Relaxed point defects in NiSc4Sb4 (P-43m)

Each is one defect in a periodic cell, named by the atoms that it adds and removes. Nearby atoms may have rearranged, and its site needn't be the most stable one. Unless it was free, the lattice is the bulk crystal's, which may come from another functional.

One Sc vacancy (Ni6Sb24Sc23), relaxed in r2SCAN:
53
Lattice="-5.9577 -5.9577 5.9577 -11.9154 0 11.9154 -29.7884 0 11.9154" pbc="T T T"
Sb -7.433 -1.453 4.482
Ni -11.92 0 5.96
Sb -10.442 -1.467 7.434
Sc -10.358 -4.413 7.502
Sc -13.457 -1.533 7.5
Sc -22.304 -1.587 10.339
Sc -13.456 -4.407 10.377
Sb -19.35 -1.484 10.438
Sc -16.335 -1.541 10.378
Sb -13.387 -1.465 10.446
Sb -16.407 -4.484 10.45
Ni -11.924 -5.939 11.909
Ni -23.814 -0.011 11.908
Ni -17.873 -0.004 11.91
Ni -11.927 -0.013 11.903
Sb -25.303 -4.492 13.39
Sb -19.343 -4.486 13.389
Sb -22.354 -1.48 13.383
Sb -16.397 -1.467 13.392
Sb -28.313 -1.439 13.391
Sc -22.288 -4.424 13.451
Sc -16.331 -4.412 13.473
Sc -31.3 -1.499 13.469
Sc -25.385 -1.523 13.456
Sc -19.407 -1.545 13.452
Sc -25.37 -4.425 16.331
Sc -28.249 -1.524 16.319
Sc -22.291 -1.538 16.335
Sb -34.272 -4.478 16.429
Sb -28.313 -4.493 16.4
Sb -22.354 -4.486 16.399
Sc -31.343 -4.42 16.354
Sc -19.378 -4.403 16.367
Sc -34.204 -1.556 16.353
Sb -31.262 -1.475 16.411
Sb -25.3 -1.482 16.405
Ni -29.796 -0.01 17.89
Sb -37.195 -4.48 19.347
Sb -31.273 -4.51 19.332
Sb -25.299 -4.485 19.345
Sb -34.289 -1.471 19.331
Sb -28.322 -1.48 19.349
Sc -28.253 -4.424 19.413
Sc -37.267 -1.557 19.415
Sc -31.366 -1.585 19.401
Sb -34.291 -4.511 22.341
Sc -37.267 -4.419 22.278
Sc -31.363 -4.442 22.261
Sc -40.151 -1.499 22.321
Sb -40.231 -4.476 22.36
Sb -37.209 -1.475 22.357
Sb -43.174 -4.477 25.308
Sc -40.161 -4.398 25.373

One Ni vacancy (Ni5Sb24Sc24), relaxed in r2SCAN:
53
Lattice="-5.9577 -5.9577 5.9577 -11.9154 0 11.9154 -29.7884 0 11.9154" pbc="T T T"
Sc -1.472 -1.468 1.471
Sc -4.412 -1.524 4.411
Sb -4.481 -4.474 4.482
Sb -7.426 -1.499 4.487
Sb -7.434 -4.474 7.433
Sc -10.38 -4.408 7.503
Sc -13.458 -1.54 7.499
Sb -10.445 -1.465 7.467
Sc -7.504 -1.524 7.504
Sb -16.402 -4.487 10.442
Sb -10.447 -4.454 10.446
Sc -13.457 -4.427 10.374
Sc -22.308 -1.541 10.376
Sb -19.351 -1.481 10.435
Sc -16.335 -1.54 10.372
Sb -13.39 -1.477 10.441
Sc -10.443 -1.468 10.444
Ni -17.873 -5.957 11.93
Ni -11.915 -5.954 11.915
Ni -23.842 -0.001 11.918
Ni -17.862 -0.001 11.913
Sb -25.302 -4.487 13.389
Sb -19.344 -4.484 13.419
Sb -13.384 -4.454 13.385
Sc -22.289 -4.428 13.447
Sb -28.314 -1.477 13.39
Sb -22.353 -1.481 13.396
Sb -16.366 -1.465 13.385
Sc -16.326 -4.407 13.453
Sc -25.369 -1.54 13.459
Sc -19.396 -1.541 13.455
Sc -31.324 -4.408 16.328
Sc -25.354 -4.429 16.337
Sc -28.246 -1.54 16.331
Sb -28.311 -4.488 16.4
Sb -22.326 -4.486 16.398
Sc -19.346 -4.48 16.399
Sb -31.259 -1.465 16.364
Sb -25.3 -1.481 16.405
Sc -22.286 -1.541 16.353
Sc -34.273 -4.48 19.347
Sb -31.293 -4.486 19.348
Sb -25.309 -4.488 19.346
Sb -34.278 -1.499 19.343
Sb -28.319 -1.481 19.342
Sc -28.265 -4.429 19.409
Sc -31.333 -1.541 19.393
Sb -34.275 -4.484 22.327
Sc -37.293 -4.407 22.293
Sc -31.331 -4.428 22.3
Sb -37.253 -1.465 22.361
Ni -35.746 -5.957 23.816
Sc -40.162 -4.427 25.372

One Sb vacancy (Ni6Sb23Sc24), relaxed in r2SCAN:
53
Lattice="-5.9577 -5.9577 5.9577 -11.9154 0 11.9154 -29.7884 0 11.9154" pbc="T T T"
Sc -4.431 -1.531 4.414
Sb -7.438 -1.481 4.485
Ni -11.911 -0.008 5.96
Sb -7.449 -4.482 7.434
Sb -10.438 -1.494 7.435
Sc -10.407 -4.451 7.469
Sb -16.419 -1.464 7.462
Sc -13.449 -1.541 7.489
Sc -7.494 -1.534 7.49
Sb -16.419 -4.452 10.441
Sb -10.437 -4.482 10.43
Sc -13.445 -4.434 10.379
Sc -22.376 -1.525 10.388
Sc -16.322 -1.499 10.413
Sb -13.397 -1.482 10.426
Sc -10.39 -1.536 10.381
Ni -17.967 -0.091 11.823
Ni -11.918 -0.002 11.915
Sb -25.299 -4.502 13.421
Sb -19.345 -4.452 13.367
Sc -22.284 -4.405 13.442
Sb -28.31 -1.483 13.395
Sc -25.365 -1.535 13.448
Sb -22.324 -1.465 13.37
Sb -16.412 -1.482 13.376
Sc -13.456 -1.535 13.433
Sc -16.334 -4.426 13.451
Sc -19.373 -1.499 13.47
Sc -31.323 -4.42 16.337
Sc -19.412 -4.433 16.338
Sc -28.256 -1.536 16.339
Sc -22.295 -1.541 16.341
Sb -28.281 -4.502 16.403
Sb -22.368 -4.492 16.39
Sb -16.395 -4.48 16.394
Sc -25.333 -4.414 16.37
Sb -31.261 -1.476 16.379
Sb -25.309 -1.487 16.393
Ni -29.8 -5.942 17.886
Ni -35.734 -0.006 17.882
Sb -25.313 -4.491 19.337
Sc -31.316 -1.525 19.322
Sb -31.276 -4.46 19.369
Sc -34.215 -4.423 19.407
Sc -28.262 -4.405 19.419
Sb -34.251 -1.486 19.365
Sb -34.249 -4.46 22.343
Sc -31.316 -4.495 22.302
Sc -37.284 -4.421 22.293
Sb -37.232 -1.476 22.361
Ni -35.736 -5.943 23.814
Sb -43.177 -4.481 25.308
Sc -40.157 -4.433 25.373
